Relaxed structures from a DFT study of these cases:
- an O vacancy with added NH near the interface of amorphous Al2O3 on amorphous InGaZnO4
- an O vacancy near the interface of amorphous Al2O3 on amorphous InGaZnO4

They can include metastable forms and reference structures, such as a clean host or a free molecule. Learned potentials proposed many of the starting structures, and made any amorphous part.

A periodic cell (Al52Ga20HIn20NO157Zn20, charge +3, net moment 1 μB), relaxed in r2SCAN:
271
Lattice="11 0 0 0 11 0 0 0 25.6374" pbc="T T T"
Ga 8.265 3.728 0.108
O 7.579 9.46 0.209
O 0.278 9.889 0.233
In 2.6 3.962 0.496
O 5.712 7.18 0.642
Zn 3.506 0.545 0.694
Zn 6.838 0.137 0.76
In 9.414 9.08 1.044
Ga 5.693 5.297 1.086
In 3.603 7.531 1.08
O 1.42 7.715 1.134
O 5.807 3.218 1.167
O 8.989 5.209 1.167
In 0.012 6.138 1.216
O 3.845 5.396 1.329
Zn 0.098 2.874 1.617
O 9.138 3.009 1.624
O 3.329 9.826 1.623
O 0.263 0.959 1.697
O 3.009 2.2 1.665
Zn 1.456 9.627 1.838
O 0.946 4.47 2.211
O 5.761 0.285 2.402
O 8.745 10.596 2.447
O 9.633 7.506 2.519
Ga 5.806 2.129 2.582
O 6.394 5.556 2.869
Zn 8.421 5.842 3.033
Ga 10.323 0.269 3.103
O 4.295 7.709 3.098
Ga 2.842 2.036 3.476
O 0.372 9.716 3.486
In 4.234 9.891 3.531
Zn 8.887 2.898 3.576
O 1.028 6.707 3.693
O 7.219 2.069 3.751
O 4.604 2.691 3.902
Zn 4.974 4.713 3.976
Ga 1.333 4.872 4.007
Ga 10.71 7.966 3.972
In 7.34 10.921 4.133
O 2.877 0.379 4.221
Zn 2.849 7.123 4.248
O 9.375 4.58 4.288
In 6.01 7.338 4.31
O 1.623 3.016 4.395
O 10.104 1.475 4.474
O 5.987 9.4 4.522
O 3.2 5.202 4.599
O 7.917 6.899 4.986
Zn 1.552 10.179 5.048
O 2.913 8.826 5.129
Ga 5.672 2.453 5.538
O 6.169 4.246 5.535
O 8.745 10.077 5.467
Zn 0.136 2.963 5.693
O 10.629 8.137 5.769
O 6.581 0.941 5.928
O 0.848 4.934 5.938
In 8.281 5 5.984
O 5.051 6.829 6.148
In 2.781 4.108 6.446
In 9.737 0.566 6.47
O 4.112 2.382 6.614
In 8.64 8.253 6.577
O 0.791 10.769 6.745
Zn 0.261 6.561 6.754
In 3.844 8.293 6.928
O 9.71 2.647 7.029
Zn 2.718 0.947 7.053
O 1.491 2.551 7.204
O 4.134 10.407 7.277
Zn 5.656 5.392 7.357
O 9.37 6.33 7.395
O 1.707 7.706 7.625
In 6.329 10.831 7.635
O 7.411 4.44 7.803
O 7.029 8.836 7.799
Ga 0.783 9.319 7.919
O 8.408 0.433 8.133
O 4.012 4.536 8.117
In 8.059 2.561 8.507
O 6.045 1.874 8.63
Ga 4.37 2.694 8.584
O 10.093 9.079 8.669
In 0.227 3.07 8.799
Zn 8.503 5.548 9.026
O 4.163 8.333 9.041
O 3.286 1.16 9.093
Ga 3.841 10.236 9.17
O 5.934 6.117 9.262
O 1.931 9.789 9.363
O 9.416 3.841 9.638
Zn 2.226 7.608 9.578
In 6.285 8.154 9.635
O 10.879 1.196 9.668
O 5.644 10.381 9.83
O 1.673 3.917 10.018
In 9.317 10.914 9.974
Zn 1.61 0.558 10.094
Ga 4.63 5.243 10.217
Ga 9.969 7.924 10.179
O 8.308 7.07 10.258
O 4.499 3.38 10.415
O 0.474 6.945 10.403
Zn 6.086 1.252 10.52
O 8.027 1.512 10.591
O 3.198 6.393 10.729
Ga 2.833 3.024 11.232
O 9.741 9.397 11.344
In 9.237 2.86 11.629
In 1.154 5.334 11.598
O 2.143 1.398 11.714
O 5.469 5.857 11.933
Ga 4.211 7.49 11.911
O 5.881 8.44 11.934
O 3.341 9.256 11.874
Zn 7.547 6.225 11.958
O 5.134 1.155 12.18
O 10.989 3.628 12.265
Zn 5.013 10.259 12.295
O 8.08 4.442 12.42
O 2.779 4.267 12.568
O 10.016 1.126 12.828
Ga 0.863 1.305 13.02
Ga 9.758 8.962 13.144
O 8.297 7.733 13.216
Ga 2.173 9.197 13.275
Zn 4.203 5.17 13.449
O 0.535 8.271 13.415
Ga 5.772 2.13 13.521
O 3.456 7.077 13.516
O 0.47 5.623 13.631
Ga 6.682 8.409 13.746
N 5.7 3.984 13.868
O 1.472 10.791 13.913
O 7.541 2.197 14.012
O 6.219 10.168 14.028
Al 0.085 3.969 14.06
Al 7.817 4.035 14.11
O 1.043 2.512 14.343
Al 0.613 6.978 14.653
O 9.484 9.943 14.657
In 9.266 1.093 14.827
O 9.466 3.671 14.84
O 7.543 5.57 15.035
O 3.077 9.175 14.98
O 5.761 7.583 15.216
H 4.072 1.081 15.347
O 5.032 1.381 15.341
Al 3.658 7.482 15.334
O 4.15 5.683 15.488
Al 1.957 10.414 15.636
Al 6.187 10.878 15.625
O 1.979 6.758 15.693
O 10.225 7.256 15.672
O 3.075 3.423 15.847
Al 5.89 5.717 15.791
Al 1.442 2.487 16.082
O 0.67 4.25 16.087
Al 2.419 5.057 16.114
Al 8.666 6.505 16.099
Al 9.848 8.988 16.145
O 7.752 0.358 16.22
O 2.434 0.992 16.214
O 8.188 8.258 16.377
O 0.508 9.675 16.372
O 10.599 1.827 16.495
Al 4.558 2.892 16.544
Al 9.88 3.546 16.684
O 5.86 4.057 16.654
O 5.518 9.74 16.768
Al 6.521 8.21 16.94
O 8.973 5.112 17.183
O 8.126 2.775 17.276
O 3.959 7.67 17.292
O 6.687 6.366 17.35
Al 7.346 4.303 17.612
O 2.762 10.155 17.653
Al 7.885 1.13 17.812
O 2.534 5.199 17.875
Al 4.218 9.298 17.884
O 4.328 1.969 17.976
O 1.587 2.535 18.033
Al 1.021 9.562 18.08
Al 2.671 1.022 18.171
Al 2.767 6.859 18.367
O 10.366 3.482 18.507
O 10.193 9.068 18.49
Al 10.902 1.748 18.623
O 1.399 7.928 18.555
O 6.472 0.496 18.672
O 9.336 0.76 18.737
Al 1.177 4.27 18.665
O 6.733 8.481 18.715
O 0.911 0.186 18.815
O 0.142 5.716 18.902
Al 7.225 6.767 19.148
Al 9.484 5.018 19.235
O 7.479 4.728 19.32
O 8.964 6.813 19.304
Al 10.718 7.409 19.256
Al 5.13 1.475 19.516
Al 9.485 10.248 19.638
O 4.57 9.33 19.658
Al 6.393 9.943 19.828
O 3.399 0.817 19.887
O 3.495 6.717 19.97
O 1.91 4.209 20.348
O 0.47 1.893 20.433
O 5.991 2.806 20.439
O 5.98 6.38 20.358
O 8.013 10.131 20.517
Al 0.967 0.179 20.723
Al 6.167 4.621 20.79
Al 4.871 7.738 20.773
O 2.046 9.734 20.831
O 5.634 0.346 20.948
O 9.776 4.665 20.956
O 0.122 7.462 20.979
Al 3.739 10.388 20.995
Al 2.97 5.446 21.076
O 10.452 10.328 21.064
Al 1.299 2.98 21.485
O 6.217 8.772 21.483
O 4.399 4.544 21.651
Al 6.597 1.705 21.779
Al 0.071 5.769 21.811
Al 1.659 8.15 21.765
O 3.629 8.306 21.994
O 1.851 6.283 22.149
Al 7.627 9.573 22.147
O 8.252 2.293 22.266
O 7.194 4.817 22.3
Al 8.879 4.142 22.412
O 0.993 0.435 22.537
O 2.696 2.418 22.49
O 0.477 3.986 22.641
O 3.87 10.921 22.779
Al 4.143 3.326 22.913
Al 10.62 10.19 22.858
O 9.083 9.04 22.99
O 7.114 0.095 23.108
O 5.598 2.316 23.14
O 9.824 5.968 23.065
Al 2.458 0.833 23.319
O 0.771 8.816 23.277
O 5.05 6.485 23.541
Al 4.158 7.947 23.625
Al 6.582 5.76 23.68
Al 5.368 10.859 23.743
Al 8.471 1.353 23.786
Al 9.307 7.441 23.777
O 9.951 0.437 24.162
O 9.309 3.668 24.18
O 7.605 7.136 24.204
O 5.392 9.145 24.234
Al 0.089 3.938 24.327
O 4.059 3.452 24.678
O 2.853 8.062 24.769
O 2.121 0.526 24.977
Al 5.686 2.613 25.047
Al 1.062 8.375 25.016
O 6.667 4.616 25.084
O 7.516 1.945 25.198
O 1.004 5.124 25.246
Al 6.567 8.203 25.178
O 5.198 0.789 25.266
O 0.525 2.545 25.311
O 10.271 7.62 25.268
Al 0.39 0.722 25.465

A periodic cell (Al52Ga20HIn20NO157Zn20, charge +4), relaxed in r2SCAN:
271
Lattice="11 0 0 0 11 0 0 0 25.6374" pbc="T T T"
O 7.557 9.492 0.216
O 0.265 9.92 0.218
Ga 8.309 3.75 0.302
In 2.582 3.953 0.522
Zn 7.005 0.276 0.746
Zn 3.563 0.553 0.699
O 5.675 7.192 0.651
In 9.396 9.104 1.013
Ga 5.698 5.309 1.058
O 8.976 5.323 1.093
In 3.564 7.508 1.105
O 5.843 3.247 1.17
In 10.943 6.15 1.166
O 1.387 7.733 1.164
O 3.846 5.373 1.396
O 9.095 2.661 1.605
Zn 10.994 2.912 1.633
O 0.41 0.978 1.736
O 3.102 2.197 1.709
O 3.277 9.906 1.713
Zn 1.409 9.67 1.831
O 0.927 4.488 2.201
O 5.775 0.319 2.408
O 8.694 10.682 2.375
O 9.591 7.576 2.512
Ga 5.694 2.158 2.562
O 6.38 5.605 2.852
Zn 8.416 5.853 2.913
Ga 10.266 0.37 3.015
O 4.259 7.753 3.106
Ga 2.807 2.064 3.491
Zn 8.793 2.957 3.466
O 0.292 9.781 3.46
In 4.186 9.943 3.576
O 0.974 6.745 3.749
O 7.083 2.199 3.808
O 4.549 2.766 3.918
Zn 4.896 4.781 3.863
Ga 10.661 8.025 3.944
Ga 1.283 4.913 3.988
In 7.284 10.978 4.072
Zn 2.803 7.171 4.235
O 9.36 4.595 4.257
In 5.996 7.388 4.264
O 10.046 1.536 4.434
O 1.606 3.061 4.409
O 2.886 0.508 4.49
O 3.153 5.251 4.585
O 5.93 9.465 4.571
O 7.896 6.954 4.945
Zn 1.424 10.205 5.001
O 2.834 8.903 5.088
O 8.705 10.088 5.346
Ga 5.788 2.558 5.437
O 6.131 4.389 5.495
Zn 0.084 2.995 5.625
O 10.62 8.201 5.758
In 8.247 5.065 5.916
O 6.689 1.055 5.957
O 0.82 4.933 5.967
O 4.991 6.909 6.095
In 9.657 0.589 6.351
In 2.79 4.122 6.383
In 8.614 8.289 6.477
Zn 2.874 0.987 6.622
O 4.234 2.47 6.612
Zn 0.236 6.591 6.692
O 0.675 10.821 6.689
In 3.795 8.37 6.86
O 9.781 2.633 7.056
O 1.597 2.529 7.194
Zn 5.608 5.407 7.228
O 4.125 10.489 7.239
O 9.342 6.374 7.361
O 1.682 7.766 7.562
In 6.314 10.902 7.581
O 7.426 4.407 7.748
O 7.014 8.915 7.658
Ga 0.738 9.366 7.812
O 8.424 0.456 8.087
O 3.951 4.577 8.136
In 8.065 2.561 8.483
Ga 4.367 2.692 8.57
O 10.066 9.104 8.628
O 6.056 1.9 8.705
In 0.242 3.064 8.673
Zn 8.499 5.522 8.955
O 4.095 8.411 8.992
O 5.892 6.186 9.078
Ga 3.813 10.331 9.131
O 3.33 1.206 9.211
O 1.869 9.862 9.29
In 6.219 8.203 9.401
Zn 2.17 7.746 9.509
O 9.435 3.811 9.649
O 5.674 10.359 9.755
O 10.824 1.312 9.893
In 9.323 10.823 9.865
Ga 4.546 5.331 10
Zn 1.611 0.607 10.079
Ga 9.937 7.898 10.086
O 8.263 7.074 10.152
O 1.349 3.788 10.325
O 0.454 6.957 10.299
O 4.423 3.482 10.394
Zn 6.156 1.185 10.526
O 8.096 1.412 10.615
O 3.12 6.463 10.65
Ga 2.841 3.003 11.25
O 9.724 9.329 11.295
In 9.668 2.516 11.418
In 1.345 5.532 11.545
O 5.379 6.032 11.716
O 2.205 1.362 11.753
Zn 7.234 6.725 11.788
Ga 4.249 7.602 11.817
O 3.429 9.367 11.814
O 5.98 8.498 12.053
O 5.379 1.152 12.268
Zn 5.109 10.281 12.354
O 2.745 4.226 12.61
O 10.202 0.96 12.818
O 6.837 4.288 12.848
O 9.692 3.947 12.857
Ga 1.024 1.111 13.112
Ga 9.854 8.838 13.063
N 5.767 3.769 13.184
Zn 4.223 5.225 13.227
O 8.338 7.647 13.199
O 0.642 8.211 13.328
Ga 2.36 9.09 13.316
O 3.404 7.25 13.417
O 0.585 5.564 13.48
Ga 6.147 1.837 13.744
Ga 6.806 8.453 13.869
Al 8.352 3.979 14.048
O 1.589 10.66 13.993
O 7.885 2.252 14.148
O 6.425 10.225 14.121
O 0.981 2.531 14.237
Al 0.084 4.069 14.236
Al 0.755 6.914 14.548
O 9.522 9.745 14.615
H 3.103 3.054 14.684
In 9.348 0.829 14.817
O 7.506 5.405 14.939
O 3.237 9.183 15.038
O 4.254 5.623 15.245
O 5.832 7.546 15.23
O 9.615 4.189 15.266
Al 3.768 7.48 15.294
O 5.427 1.372 15.401
O 3.333 3.307 15.594
O 2.105 6.721 15.607
O 10.344 7.088 15.559
Al 2.065 10.35 15.736
Al 5.928 5.692 15.828
Al 6.283 10.838 15.773
O 0.995 4.243 15.918
Al 2.598 5.036 16.029
Al 8.84 6.208 15.96
Al 1.199 2.424 16.103
Al 9.916 8.792 16.107
O 7.92 0.195 16.325
O 2.216 1.009 16.273
O 10.435 1.899 16.354
O 8.293 7.98 16.354
O 0.532 9.576 16.373
Al 4.755 2.632 16.46
O 5.807 4.028 16.645
O 5.608 9.619 16.806
Al 9.564 3.418 16.902
Al 6.641 8.104 16.997
O 3.976 7.601 17.254
O 7.95 2.735 17.4
O 8.829 5.083 17.362
O 6.569 6.28 17.434
O 2.788 10.129 17.595
Al 7.18 4.324 17.749
O 2.631 5.138 17.802
Al 7.904 1.052 17.884
Al 4.24 9.233 17.855
O 4.282 1.931 17.951
O 1.502 2.559 18.025
Al 1.018 9.527 18.104
Al 2.629 1.019 18.156
Al 2.798 6.813 18.349
O 1.424 7.881 18.532
O 10.224 9.031 18.545
O 6.44 0.452 18.639
O 10.291 3.42 18.554
Al 1.229 4.289 18.643
O 6.84 8.441 18.745
O 0.937 0.179 18.825
O 9.379 0.752 18.794
Al 10.916 1.748 18.831
O 0.131 5.679 18.802
Al 9.467 5.012 19.277
Al 7.243 6.737 19.257
Al 10.74 7.368 19.279
O 7.442 4.712 19.441
O 8.984 6.786 19.416
Al 5.107 1.455 19.522
O 4.577 9.275 19.624
Al 9.501 10.211 19.687
Al 6.396 9.898 19.838
O 3.352 0.817 19.877
O 3.481 6.693 19.965
O 1.913 4.219 20.338
O 5.952 6.36 20.412
O 0.518 1.869 20.515
O 5.979 2.752 20.47
O 8.011 10.167 20.534
Al 1.032 0.135 20.766
Al 4.86 7.723 20.792
O 2.097 9.695 20.824
O 5.572 0.296 20.897
Al 6.138 4.583 20.858
O 9.828 4.654 20.977
O 0.172 7.406 20.988
Al 3.789 10.405 20.988
Al 2.976 5.448 21.101
O 10.492 10.316 21.086
Al 1.348 2.996 21.52
O 6.23 8.756 21.456
O 4.389 4.531 21.665
Al 1.69 8.134 21.795
Al 6.606 1.624 21.852
Al 0.097 5.752 21.874
O 3.637 8.252 22.025
O 1.873 6.26 22.202
Al 7.603 9.604 22.173
O 8.27 2.325 22.257
O 7.198 4.835 22.333
Al 8.873 4.175 22.414
O 2.721 2.417 22.515
O 1.042 0.399 22.561
O 0.515 3.993 22.67
O 3.891 10.909 22.785
Al 10.625 10.21 22.896
O 6.996 0.091 23.028
Al 4.151 3.344 22.959
O 9.08 9.065 23.005
O 9.798 5.924 23.107
O 5.617 2.373 23.154
Al 2.498 0.824 23.339
O 0.778 8.812 23.277
O 5.027 6.428 23.589
Al 6.586 5.762 23.722
Al 4.153 7.902 23.664
Al 9.286 7.446 23.78
Al 5.366 10.825 23.79
Al 8.718 1.714 23.881
O 10.021 0.534 24.183
O 9.341 3.531 24.203
O 7.584 7.168 24.206
O 5.367 9.114 24.255
Al 0.123 3.95 24.353
O 4.064 3.467 24.72
O 2.842 8.06 24.803
O 2.165 0.534 24.999
Al 5.727 2.634 25.04
Al 1.051 8.385 25.024
O 6.707 4.616 25.106
O 7.52 1.961 25.195
O 1.014 5.167 25.238
O 10.277 7.656 25.241
Al 6.557 8.223 25.212
O 5.22 0.806 25.279
O 0.619 2.591 25.358
Al 0.452 0.757 25.499

A periodic cell (Al52Ga20HIn20NO157Zn20, charge +4), relaxed in r2SCAN:
271
Lattice="11 0 0 0 11 0 0 0 25.6374" pbc="T T T"
O 7.557 9.469 0.231
Ga 8.306 3.725 0.312
O 0.262 9.899 0.251
In 2.584 3.918 0.527
Zn 6.979 0.249 0.726
Zn 3.559 0.504 0.684
O 5.673 7.175 0.664
In 9.392 9.068 1.033
Ga 5.699 5.288 1.067
O 8.978 5.293 1.107
In 3.562 7.476 1.115
O 5.854 3.218 1.187
In 10.944 6.119 1.162
O 1.385 7.7 1.175
O 3.847 5.342 1.406
O 9.087 2.626 1.617
Zn 10.983 2.886 1.64
O 3.121 2.152 1.707
O 3.276 9.87 1.727
O 0.422 0.958 1.759
Zn 1.409 9.622 1.855
O 0.932 4.454 2.205
O 5.779 0.266 2.411
O 8.714 10.626 2.419
O 9.593 7.537 2.531
Ga 5.694 2.106 2.565
O 6.381 5.574 2.864
Zn 8.423 5.807 2.928
Ga 10.288 0.325 3.033
O 4.264 7.709 3.126
Ga 2.806 2.005 3.483
Zn 8.781 2.898 3.479
O 0.299 9.73 3.492
In 4.193 9.892 3.587
O 7.081 2.122 3.827
O 0.973 6.698 3.769
O 4.548 2.701 3.934
Zn 4.904 4.723 3.879
Ga 1.281 4.866 3.996
Ga 10.653 7.973 3.973
In 7.296 10.917 4.09
Zn 2.802 7.118 4.237
O 9.367 4.536 4.258
In 6.01 7.337 4.28
O 1.617 3.011 4.408
O 2.881 0.451 4.497
O 10.045 1.471 4.463
O 3.159 5.202 4.609
O 5.932 9.415 4.594
O 7.909 6.895 4.973
Zn 1.428 10.134 5.036
O 2.841 8.835 5.122
Ga 5.797 2.492 5.444
O 8.673 10.019 5.418
O 6.156 4.316 5.479
Zn 0.081 2.917 5.616
O 10.619 8.128 5.794
In 8.28 5 5.934
O 6.69 0.997 6.001
O 0.807 4.863 5.973
O 5.05 6.863 6.145
In 9.659 0.524 6.384
In 2.761 4.031 6.378
In 8.616 8.206 6.534
Zn 2.883 0.923 6.596
O 4.238 2.418 6.643
Zn 0.235 6.515 6.731
O 0.659 10.731 6.717
In 3.797 8.29 6.886
O 9.738 2.605 7.039
O 1.569 2.426 7.181
Zn 5.67 5.362 7.225
O 4.123 10.426 7.235
O 9.345 6.286 7.404
O 1.683 7.667 7.629
In 6.345 10.785 7.599
O 7.381 4.395 7.756
O 7.049 8.8 7.772
Ga 0.748 9.28 7.849
O 8.431 0.413 8.125
O 3.984 4.566 8.076
In 8.013 2.517 8.453
Ga 4.401 2.614 8.58
In 0.176 3.029 8.667
O 10.096 9.043 8.703
O 6.061 1.814 8.764
Zn 8.44 5.488 9.025
O 4.098 8.321 9.007
Ga 3.812 10.25 9.109
O 3.369 1.147 9.271
O 5.967 6.088 9.325
O 1.89 9.831 9.29
O 9.341 3.726 9.644
Zn 2.208 7.635 9.582
In 6.257 8.13 9.564
O 5.663 10.264 9.712
Ga 4.407 5.292 9.808
Zn 1.567 0.63 9.939
O 10.791 1.299 9.904
In 9.338 10.782 9.901
O 1.526 3.924 9.998
Ga 9.994 7.892 10.203
O 8.359 7.019 10.269
O 4.437 3.499 10.373
O 0.524 6.947 10.427
Zn 6.094 0.966 10.584
O 8.012 1.234 10.729
O 3.349 6.463 10.776
Ga 2.788 3.105 11.134
O 9.786 9.35 11.375
In 9.416 2.495 11.507
In 0.927 5.288 11.602
O 2.146 1.439 11.693
Ga 4.17 7.791 11.818
O 3.219 9.409 11.827
H 6.057 3.599 11.969
Zn 7.537 6.564 12.019
O 5.979 8.099 11.954
O 5.141 1.244 12.251
O 7.821 4.49 12.347
Zn 3.558 0.228 12.432
O 10.69 3.744 12.368
O 2.599 4.277 12.514
O 5.736 5.424 12.552
N 6.397 4.219 12.716
O 10.147 0.941 12.903
Ga 0.933 1.222 13.114
Ga 9.79 9.05 13.204
O 8.287 7.879 13.318
Zn 3.854 5.322 13.385
O 3.418 7.295 13.429
Ga 2.26 8.984 13.405
O 0.543 8.312 13.521
Ga 6.185 1.198 13.707
O 0.438 5.661 13.653
Ga 6.631 8.572 13.783
O 1.941 10.845 13.844
O 7.719 2.163 13.884
Al 0.094 4.003 14.147
Al 7.919 3.954 14.125
O 6.434 10.362 14.23
O 1.043 2.518 14.331
Al 0.6 6.981 14.731
O 9.569 9.952 14.759
In 9.371 1.053 14.94
O 9.485 3.698 14.893
O 7.502 5.505 14.957
O 3.195 9.164 15.068
O 5.758 7.635 15.213
O 4.192 5.673 15.315
O 5.387 1.418 15.411
Al 3.734 7.49 15.379
O 2.048 6.738 15.647
Al 2.149 10.424 15.736
O 3.12 3.417 15.813
Al 5.891 5.726 15.781
O 10.238 7.242 15.761
O 0.706 4.277 16.032
Al 6.266 10.955 15.966
Al 1.463 2.522 16.102
Al 2.475 5.039 16.119
Al 8.641 6.502 16.077
O 2.355 1.03 16.311
Al 9.888 8.99 16.281
O 0.615 9.667 16.328
O 7.93 0.308 16.369
Al 4.627 2.739 16.401
O 8.188 8.248 16.367
O 10.617 1.876 16.515
O 5.863 4.05 16.553
Al 9.856 3.557 16.741
O 5.532 9.681 16.849
Al 6.551 8.191 16.979
O 8.949 5.121 17.163
O 8.127 2.798 17.294
O 6.689 6.35 17.317
O 3.972 7.616 17.314
Al 7.304 4.317 17.601
O 2.816 10.155 17.634
Al 7.958 1.177 17.907
O 4.359 1.985 17.948
O 2.545 5.207 17.87
Al 4.224 9.245 17.934
O 1.594 2.599 18.065
Al 1.068 9.597 18.056
Al 2.7 1.083 18.172
Al 2.756 6.853 18.404
O 10.183 9.109 18.388
O 10.368 3.508 18.527
O 6.49 0.502 18.622
O 1.406 7.962 18.557
Al 10.953 1.784 18.686
Al 1.198 4.301 18.704
O 6.749 8.444 18.744
O 0.95 0.201 18.817
O 9.393 0.82 18.828
O 0.151 5.743 18.863
Al 9.489 5.046 19.231
Al 7.232 6.744 19.196
O 7.479 4.756 19.308
O 8.978 6.84 19.299
Al 10.734 7.423 19.252
Al 5.159 1.506 19.499
Al 9.511 10.26 19.645
O 4.572 9.31 19.681
Al 6.401 9.918 19.843
O 3.403 0.87 19.877
O 3.472 6.722 20
O 1.895 4.24 20.387
O 5.962 6.361 20.379
O 0.507 1.895 20.456
O 6.038 2.787 20.467
O 8.03 10.135 20.507
Al 1.012 0.173 20.732
Al 6.159 4.6 20.833
Al 4.869 7.733 20.816
O 5.616 0.334 20.886
O 9.79 4.715 20.947
O 2.114 9.75 20.851
O 0.146 7.47 20.977
Al 3.796 10.467 20.982
Al 2.967 5.462 21.127
O 10.501 10.297 21.053
Al 1.312 2.985 21.519
O 6.235 8.763 21.477
O 4.396 4.543 21.668
Al 0.071 5.786 21.835
Al 1.69 8.167 21.792
Al 6.631 1.647 21.854
O 3.627 8.235 22.049
O 1.831 6.277 22.2
Al 7.622 9.607 22.161
O 8.295 2.332 22.269
O 7.213 4.84 22.318
Al 8.905 4.188 22.412
O 1.013 0.448 22.538
O 2.7 2.44 22.532
O 0.427 3.963 22.654
O 3.897 10.937 22.776
Al 10.63 10.218 22.875
O 7.011 0.091 23.026
Al 4.153 3.346 22.955
O 9.09 9.066 23.003
O 9.792 5.933 23.097
O 5.623 2.377 23.152
Al 2.48 0.83 23.328
O 0.79 8.842 23.288
O 5.038 6.429 23.605
Al 6.594 5.747 23.721
Al 4.148 7.896 23.679
Al 9.283 7.447 23.781
Al 5.374 10.823 23.776
Al 8.728 1.71 23.891
O 10.024 0.521 24.196
O 9.335 3.53 24.235
O 7.586 7.156 24.218
O 5.36 9.116 24.268
Al 0.122 3.922 24.356
O 4.069 3.456 24.723
O 2.838 8.044 24.821
O 2.156 0.498 24.986
Al 5.729 2.627 25.042
Al 1.049 8.38 25.029
O 6.7 4.597 25.112
O 7.518 1.942 25.198
O 1.021 5.136 25.238
O 10.28 7.641 25.242
Al 6.549 8.207 25.216
O 5.219 0.793 25.275
O 0.623 2.566 25.37
Al 0.451 0.729 25.511
